Relaxed surfaces of OsIrGeP3 (Pm)

Miller indices refer to the conventional cell with roughly a = 5.2 Å, b = 2.9 Å, c = 6.0 Å, beta = 90.5°. A slab's termination, or an adsorbate's site, needn't be the most stable one. Unless it was free, the lattice is the bulk crystal's, which may come from another functional.

A (101) slab (8 Ge, 8 Ir, 8 Os and 24 P atoms), relaxed in r2SCAN with the first 22 atoms held:
48
Lattice="2.928 0 0 0 15.7365 0 0 0 30.3775" pbc="T T F"
P 0 4.26 11.433
P 0 12.128 11.433
P 1.464 7.046 12.454
P 1.464 14.914 12.454
Ir 1.464 4.78 13.2
Ir 1.464 12.649 13.2
Os 0 0.836 13.365
Os 0 8.705 13.365
P 1.464 2.56 14.124
P 1.464 10.428 14.124
Ge 0 5.34 15.189
Ge 0 13.208 15.189
P 0 7.635 15.432
P 0 15.503 15.432
P 1.464 2.552 16.454
P 1.464 10.421 16.454
Ir 1.464 0.287 17.199
Ir 1.464 8.155 17.199
Os 0 4.211 17.365
Os 0 12.079 17.365
P 1.464 5.934 18.123
P 1.464 13.802 18.123
Ge 0 14.334 7.079
P 0 0.9 7.305
P 0 7.587 7.971
P 1.464 3.708 8.671
P 1.464 11.378 8.657
Ir 1.464 1.45 9.172
Ir 1.464 9.094 9.221
Os 0 13.078 9.311
Os 0 5.435 9.359
P 1.464 14.888 10.071
P 1.464 7.021 10.253
Ge 0 1.94 11.157
Ge 0 9.813 11.17
Ge 0 0.884 19.168
Ge 0 8.754 19.194
P 0 3.182 19.463
P 0 11.065 19.452
P 1.464 5.995 20.4
P 1.464 13.82 20.473
Ir 1.464 11.532 21.096
Ir 1.464 3.727 21.201
Os 0 7.575 21.35
Os 0 15.521 21.277
P 1.464 1.491 21.93
P 1.464 9.369 21.938
Ge 0 5.345 22.718

A (001) slab (3 Ge, 3 Ir, 3 Os and 9 P atoms), relaxed in r2SCAN with the first 8 atoms held:
18
Lattice="2.928 0 0 0 5.233 0 0 0 30.9499" pbc="T T F"
P 1.464 4.815 11.733
P 0 2.238 13.203
Ir 1.464 3.923 13.945
Ge 0 0.572 14.8
P 1.464 3.198 16.239
Os 0 1.507 17.066
P 1.464 4.974 17.746
P 0 2.396 19.217
P 0 2.09 7.063
Ir 1.464 3.614 8.109
Ge 0 0.387 8.721
P 1.464 3.021 10.252
Os 0 1.337 11.038
Ir 1.464 4.069 19.951
Ge 0 0.712 20.799
P 1.464 3.335 22.281
Os 0 1.588 22.968
P 1.464 5.1 23.762
